Relaxed surfaces of LiSnSi3P4 (C2/m)

Miller indices refer to the conventional cell with roughly a = 14.9 Å, b = 3.6 Å, c = 14.4 Å, beta = 102.4°. A slab's termination, or an adsorbate's site, needn't be the most stable one. Unless it was free, the lattice is the bulk crystal's, which may come from another functional.

A (001) slab (2 Li, 8 P, 6 Si and 2 Sn atoms), relaxed in r2SCAN+rVV10:
18
Lattice="3.5722 0 0 -1.7861 7.4574 0 0 0 26.5549" pbc="T T F"
Sn 1.786 7.035 7.088
P 1.786 1.253 7.959
Li 0 3.143 8.625
P 1.786 5.227 9.167
Si 1.786 0.793 10.117
Si 0 5.955 10.355
P 0 1.86 11.04
P 0 5.182 12.482
Si 0 1.174 13.193
Si 1.786 6.284 13.362
P 1.786 2.275 14.073
P 1.786 5.597 15.515
Si 1.786 1.503 16.2
Si 0 6.664 16.438
P 0 2.231 17.388
Li 1.786 4.315 17.929
P 0 6.204 18.596
Sn 0 0.422 19.467

A (100) slab (4 Li, 16 P, 12 Si and 4 Sn atoms), relaxed in r2SCAN+rVV10:
36
Lattice="3.5722 0 0 0 14.3341 0 0 0 27.6722" pbc="T T F"
P 0 3.511 7.102
P 1.786 0.314 7.76
Si 1.786 2.559 8.111
Li 0 8.599 8.445
Sn 0 5.784 8.452
P 0 11.757 8.791
Si 0 14.019 9.021
Si 1.786 11.15 10.06
P 1.786 8.939 10.169
Si 1.786 3.211 10.323
P 1.786 5.42 10.28
Si 0 0.352 11.294
P 0 2.588 11.584
Sn 0 8.441 11.976
Li 0 5.37 12.274
Si 1.786 11.843 12.263
P 1.786 14.074 12.57
P 0 10.831 13.236
P 1.786 5.141 14.436
P 0 1.898 15.102
Si 0 4.129 15.409
Li 1.786 10.602 15.399
Sn 1.786 7.531 15.696
P 1.786 13.384 16.088
Si 1.786 1.286 16.379
Si 0 12.761 17.35
P 0 10.552 17.392
P 0 7.033 17.503
Si 0 4.822 17.612
Si 1.786 1.953 18.652
P 1.786 4.215 18.882
Li 1.786 7.374 19.227
Sn 1.786 10.188 19.22
Si 0 13.413 19.561
P 0 1.324 19.912
P 1.786 12.461 20.57

A (31-2) slab (8 Li, 32 P, 24 Si and 8 Sn atoms), relaxed in r2SCAN+rVV10:
72
Lattice="9.1828 0 0 2.4571 14.5353 0 0 0 25.6842" pbc="T T F"
P 3.192 9.638 7.184
Si 5.292 10.233 7.526
P 6.627 8.59 7.562
P 11.283 13.122 7.742
Si 4.33 13.677 7.888
Li 9.052 8.567 8.108
Sn 9.798 5.348 8.29
P 8.067 1.898 8.561
Si 1.07 2.654 8.631
Sn 4.42 7.708 8.705
Si 2.428 11.112 8.733
P 5.782 12.094 8.665
P 2.442 0.887 9.201
P 7.304 5.206 9.165
Si 10.745 14.427 9.535
Li 4.337 4.707 9.915
P 9.915 10.202 9.909
Si 4.22 11.278 10.15
Si 7.522 3.285 10.23
Li 7.116 9.616 10.186
P 1.764 4.094 10.303
P 8.734 13.794 10.356
Si 1.004 0.139 10.842
P 4.626 9.224 10.895
P 5.569 2.637 11.156
Sn 7.554 6.727 11.282
Si 9.427 11.878 11.366
Sn 2.178 8.555 11.542
Si 9.32 3.477 11.679
P 4.099 12.73 11.869
P 5.114 6.061 12.031
Si 6.148 0.681 12.135
Li 2.282 5.704 12.522
P 0.824 1.546 12.637
P 7.787 10.946 12.594
Si 2.098 12.074 12.761
Si 5.373 4.044 12.923
P 4.19 0.036 13.048
P 8.867 5.172 13.09
Li 5.189 10.414 13.162
Si 8.049 0.901 13.55
P 2.357 10.057 13.653
P 3.372 3.388 13.815
Si 7.334 12.641 14.005
Sn 5.293 7.563 14.143
Si 7.227 4.24 14.319
Sn 9.1 9.391 14.402
P 11.085 13.481 14.529
Si 4.01 1.443 14.843
P 2.845 6.894 14.789
P 7.92 2.324 15.328
P 5.707 12.024 15.381
Si 3.251 4.84 15.535
Li 9.538 6.502 15.498
Si 9.132 12.833 15.454
P 6.739 5.916 15.775
Li 3.134 11.411 15.77
Si 5.909 1.691 16.149
P 2.572 0.696 16.483
P 9.35 10.912 16.519
P 1.689 4.024 17.019
Si 5.043 5.006 16.951
Sn 3.051 8.41 16.98
Si 6.401 13.464 17.053
P 8.587 14.22 17.123
Sn 6.855 10.77 17.394
Li 7.602 7.551 17.576
Si 3.141 2.441 17.796
P 5.371 2.996 17.942
P 10.027 7.528 18.122
Si 2.179 5.885 18.159
P 4.279 6.48 18.5

A (20-1) slab (4 Li, 16 P, 12 Si and 4 Sn atoms), relaxed in r2SCAN+rVV10:
36
Lattice="3.5722 0 0 1.7861 14.6329 0 0 0 26.9168" pbc="T T F"
P 3.572 9.989 6.948
P 1.786 13.157 7.276
P 1.786 1.496 7.917
Li 1.786 6.044 8.047
Si 3.572 11.935 7.983
Sn 1.786 8.815 8.299
Si 3.572 0.286 8.677
P 3.572 4.549 9.118
Si 1.786 3.178 9.403
Si 3.572 11.458 10.262
P 1.786 10.105 10.654
Si 1.786 14.392 10.978
Sn 3.572 5.982 11.443
Si 1.786 2.717 11.666
P 3.572 13.196 11.718
Li 3.572 8.87 12.348
P 3.572 1.528 12.401
P 1.786 4.646 12.74
P 1.786 7.791 14.177
P 3.572 10.909 14.516
Li 3.572 3.566 14.569
P 1.786 13.874 15.199
Si 1.786 9.72 15.251
Sn 3.572 6.455 15.474
Si 3.572 12.677 15.939
P 1.786 2.332 16.263
Si 3.572 0.979 16.655
Si 1.786 9.259 17.513
P 3.572 7.888 17.799
Si 3.572 12.151 18.24
Sn 1.786 3.622 18.618
Si 3.572 0.502 18.933
Li 1.786 6.393 18.87
P 1.786 10.941 19
P 3.572 13.913 19.64
P 3.572 2.448 19.969

A (112) slab (8 Li, 32 P, 24 Si and 8 Sn atoms), relaxed in r2SCAN+rVV10 with the first 20 atoms held:
72
Lattice="7.6683 0 0 -1.3976 15.9549 0 0 0 26.4483" pbc="T T F"
Li 0.925 9.667 11.551
Li 4.514 4.615 11.852
P 6.241 8.669 12.455
P -0.385 12.114 12.537
P 0.4 15.561 12.549
P 2.149 3.353 12.608
Si 6.46 1.996 13.041
Si 3.581 11.061 13.042
Si 4.296 14.491 13.027
Sn 0.402 5.333 13.219
Sn 4.204 7.277 13.23
Si 1.025 1.549 13.406
Si 5.815 10.614 13.407
Si -1.087 14.073 13.421
P 2.457 9.257 13.84
P 4.992 0.496 13.911
P 2.809 13.004 13.899
P 6.034 3.941 13.993
Li 0.093 7.995 14.596
Li 3.682 2.942 14.897
Sn 5.97 11.451 6.82
P -0.111 5.49 7.089
Si 1.637 4.065 7.356
Si 0.796 1.714 7.554
P 6.627 0.238 7.671
Si 6.044 14.042 7.657
P 6.889 3.542 7.913
P 4.05 12.907 7.917
Li 1.687 11.963 8.942
Li 5.053 6.023 9.074
P -0.605 10.526 9.153
P 2.29 1.281 9.285
P 2.735 4.818 9.278
Sn 0.933 6.772 9.258
P -0.002 13.887 9.319
Si 6.454 0.198 9.965
Si 7.196 3.628 10.141
Sn 5.148 8.988 10.065
Si 4.335 12.697 10.087
Si 1.77 3.151 10.418
Si 6.566 12.279 10.412
Si -0.377 15.779 10.45
P 3.267 10.84 10.822
P 5.684 2.142 10.902
P 6.841 5.667 10.891
P 3.567 14.663 10.888
P 6.591 10.468 15.547
P 1.339 1.77 15.627
P 5.433 6.943 15.557
P -0.358 13.901 15.56
Si 5.709 0.331 16.036
Si 2.837 9.459 16.03
Si 3.585 12.786 15.999
Si 5.079 8.982 16.308
Sn 7.126 3.621 16.383
Si -1.126 15.868 16.361
Si 5.821 12.412 16.483
P 3.211 14.678 17.129
Sn 3.674 5.837 17.191
P 1.871 7.792 17.17
P 2.317 11.329 17.163
P 5.211 2.084 17.295
Li -0.447 6.587 17.374
Li 2.919 0.647 17.506
P 5.386 9.068 18.535
P -0.841 15.658 18.531
P 5.647 12.371 18.777
Si 4.833 14.522 18.791
Si 3.811 10.896 18.894
Si 2.97 8.544 19.092
P 4.718 7.12 19.36
Sn 6.305 1.158 19.628

A (11-1) slab (8 Li, 32 P, 24 Si and 8 Sn atoms), relaxed in r2SCAN+rVV10 with the first 24 atoms held:
72
Lattice="7.6683 0 0 3.7745 14.2501 0 0 0 27.8559" pbc="T T F"
P 3.745 10.117 11.823
Si 4.862 1.37 11.938
P 8.154 5.467 11.938
Si 7.146 1.302 12.509
P 7.629 11.456 12.508
P 4.37 6.806 12.624
Si 4.796 4.702 13.14
P 3.955 13.482 13.086
Sn 9.376 9.545 13.309
P 3.375 0.788 13.561
Si 7.03 4.594 13.707
Li 5.265 10.972 13.898
Li 2.018 6.619 13.958
Si 7.921 12.997 14.149
P 7.802 2.553 14.295
Sn 5.574 8.046 14.547
Si 10.155 12.888 14.716
P 3.328 4.109 14.77
P 2.913 10.785 15.232
Si 4.03 2.038 15.347
P 7.321 6.135 15.348
Si 6.314 1.97 15.918
P 6.797 12.124 15.917
P 3.538 7.474 16.033
Sn 6.675 4.608 6.895
Si 9.326 12.765 7.254
P 1.43 1.964 7.654
Li 3.442 4.432 7.8
P 4.457 9.698 7.825
P 5.155 2.633 7.935
Si 3.518 11.612 8.096
P 1.126 3.976 8.406
Si 5.769 0.542 8.591
P 5.279 5.847 8.903
P 8.678 11.218 8.9
Si 0.399 0.743 9.241
Li 6.179 10.478 9.519
Sn 2.699 9.074 9.584
P 4.766 12.819 9.594
Si 5.566 3.837 9.784
P 4.204 0.157 10.19
Si 7.811 3.788 10.444
Li 2.869 6.008 10.697
Si 8.772 12.401 10.803
Sn 6.352 7.307 10.891
P 1.057 1.854 11.08
Si 3.375 12.232 11.312
P 4.082 3.419 11.429
P 10.869 14.171 16.427
Si 3.907 5.359 16.543
P 2.451 1.486 16.776
Sn 8.599 10.283 16.965
Si 6.179 5.19 17.053
Li 4.413 11.583 17.159
Si 7.14 13.803 17.412
P 6.972 3.184 17.666
Si 9.385 13.753 18.072
P 2.516 4.772 18.262
Li 8.772 7.113 18.337
Sn 4.583 8.516 18.272
Si 3.109 2.598 18.615
P 6.273 6.373 18.956
P 9.672 11.744 18.953
Si 5.408 2.799 19.265
P 6.157 13.615 19.45
Si 3.765 5.978 19.76
P 6.022 0.707 19.921
P 2.826 7.893 20.031
Li 3.84 13.158 20.056
P 2.078 1.377 20.202
Si 5.625 4.826 20.602
Sn 8.276 12.983 20.961

A (512) slab (12 Li, 48 P, 36 Si and 12 Sn atoms), relaxed in r2SCAN+rVV10 with the first 46 atoms held:
108
Lattice="11.6348 0 0 3.466 15.6364 0 0 0 27.1335" pbc="T T F"
P 8.2 10.673 11.235
Si 10.038 12.005 11.247
Si 4.219 15.154 11.262
P 2.83 0.442 11.39
Sn 3.007 6.371 11.477
Sn 9.352 8.241 11.561
P 9.529 14.17 11.648
Si 2.321 2.607 11.791
P 4.159 3.939 11.803
Si 11.606 15.094 11.776
P 11.791 8.938 12.06
P 7.677 1.623 12.239
Si 9.742 2.564 12.359
Li 6.814 4.427 12.486
Li 2.803 9.16 12.6
Si 11.51 11.023 12.727
P 13.574 11.965 12.846
P 9.461 4.649 13.026
P 5.458 9.648 13.283
Si 7.296 10.981 13.294
Si 13.112 14.13 13.31
P 3.554 15.054 13.438
Sn 11.9 5.347 13.525
Sn 6.61 7.216 13.608
P 6.787 13.145 13.696
Si 11.214 1.583 13.839
Si 8.864 14.07 13.824
P 1.417 2.915 13.85
P 9.049 7.914 14.107
P 4.935 0.598 14.287
Si 7 1.54 14.407
Li 4.072 3.403 14.534
Li 11.696 8.136 14.647
Si 8.768 9.999 14.775
P 10.832 10.941 14.894
P 6.719 3.625 15.074
P 2.716 8.624 15.331
Si 4.554 9.956 15.342
Si 10.37 13.105 15.357
P 12.447 14.03 15.485
Sn 9.158 4.322 15.573
Sn 3.868 6.192 15.656
P 4.045 12.121 15.744
Si 8.472 0.558 15.887
P 10.309 1.891 15.898
Si 6.122 13.045 15.871
P 8.13 13.955 7.133
P 14.117 12.738 7.289
P 6.262 10.793 7.45
Sn 3.608 10.264 7.453
Si 6.247 12.908 7.512
P 0.642 0.29 7.983
Si 4.52 0.278 8.045
P 6.432 1.318 7.99
Li 8.709 11.609 8.049
Si 4.22 13.709 8.284
P 2.22 3.158 8.505
Li 13.065 6.67 8.648
Si 6.028 3.248 8.879
P 3.879 6.283 8.989
Si 2.538 0.981 9.093
P 11.003 11.63 9.202
Si 12.882 12.906 9.179
Si 4 4.126 9.502
P 7.449 4.749 9.525
Sn 12.291 9.291 9.539
P 12.36 15.086 9.601
Sn 6.251 6.969 9.702
Si 10.913 0.48 9.783
Li 5.878 10.744 10.015
P 3.151 9.912 10.061
P 10.418 2.635 10.154
Si 0.865 3.532 10.298
Li 9.625 5.39 10.516
P 4.63 13.093 10.486
Si 2.675 11.972 10.714
P 12.211 5.655 10.86
P 6.298 6.909 16.273
Si 4.2 0.592 16.42
Li 8.885 7.173 16.617
P 5.711 15.107 16.648
Si 6.01 9.032 16.835
P 8.092 9.928 16.979
Li 0.996 1.82 17.118
P 3.724 2.651 17.072
Sn 12.259 5.594 17.431
Si 7.597 12.083 17.351
P 9.615 13.114 17.533
Sn 6.219 3.272 17.595
P 11.061 7.815 17.609
Si 2.875 8.437 17.632
P 7.507 0.933 17.932
Si 4.337 11.582 18.041
Si 9.093 15.293 17.954
P 2.996 6.28 18.144
Si 12.481 9.315 18.255
Li 5.445 5.894 18.485
P 4.655 9.405 18.628
Si 6.121 14.491 18.85
Li 9.801 0.954 19.085
P 12.077 11.245 19.143
Si 13.99 12.285 19.088
P 6.233 12.273 19.15
Si 4.094 15.292 19.622
P 0.613 1.77 19.684
Sn 3.267 2.299 19.68
P 7.859 15.462 19.845
P 13.846 14.245 20.001

A (11-2) slab (8 Li, 32 P, 24 Si and 8 Sn atoms), relaxed in r2SCAN+rVV10 with the first 26 atoms held:
72
Lattice="7.6683 0 0 2.9425 15.3028 0 0 0 26.6905" pbc="T T F"
P 2.913 12.703 10.998
P 6.797 14.161 11.369
P 7.848 0.962 11.48
P 3.375 2.585 11.597
P 7.802 4.47 11.919
P 3.328 6.092 12.035
P 7.321 8.196 12.147
P 3.538 9.654 12.517
Si 4.147 0.726 12.625
Sn 8.544 12.477 12.575
Li 4.433 13.999 12.831
Si 4.03 4.202 13.059
Si 6.38 0.747 13.201
Si 3.964 7.718 13.489
Si 6.314 4.263 13.631
Li 8.854 9.769 13.86
Si 6.198 7.739 14.066
Sn 4.742 11.291 14.115
P 9.749 14.114 14.173
P 3.023 0.269 14.543
P 7.016 2.373 14.655
P 2.542 3.995 14.771
P 6.97 5.88 15.094
P 2.496 7.503 15.21
P 6.489 9.606 15.322
P 2.706 11.065 15.692
Si 5.058 5.19 6.556
P 9.672 13.05 7.132
Sn 6.032 7.754 7.274
Si 6.757 1.305 7.564
Si 6.837 4.833 7.983
P 3.248 14.71 7.96
Li 2.781 6.363 8.143
P 7.652 12.91 8.148
P 4.552 1.217 8.304
P 8.052 2.965 8.435
P 4.666 4.696 8.866
P 7.957 6.592 8.863
Sn 9.485 11.278 9.07
P 4.317 8.171 9.221
Si 7.913 14.64 9.498
Li 5.269 12.712 9.843
Si 4.893 2.718 9.939
Si 10.119 14.644 10.076
Si 4.822 6.369 10.382
Si 7.135 2.836 10.491
Li 2.032 8.624 10.599
Sn 5.55 9.831 10.839
Si 7.053 6.342 10.909
Si 3.291 2.123 15.782
Sn 7.736 13.937 15.851
Li 3.587 15.144 16.091
Si 3.209 5.629 16.199
Si 5.522 2.096 16.309
Si 3.168 9.124 16.615
Si 5.451 5.747 16.751
Li 8.017 11.056 16.847
Si 5.373 9.128 17.192
P 6.027 0.294 17.469
Sn 3.802 12.49 17.621
P 2.387 1.873 17.828
P 5.679 3.769 17.825
P 2.292 5.5 18.255
P 5.792 7.248 18.386
Li 7.564 2.102 18.548
P 5.635 10.857 18.543
Si 3.507 3.632 18.708
P 2.371 9.058 18.73
Si 3.587 7.16 19.126
Sn 4.312 0.71 19.416
P 3.615 10.718 19.559
Si 5.286 3.275 20.134
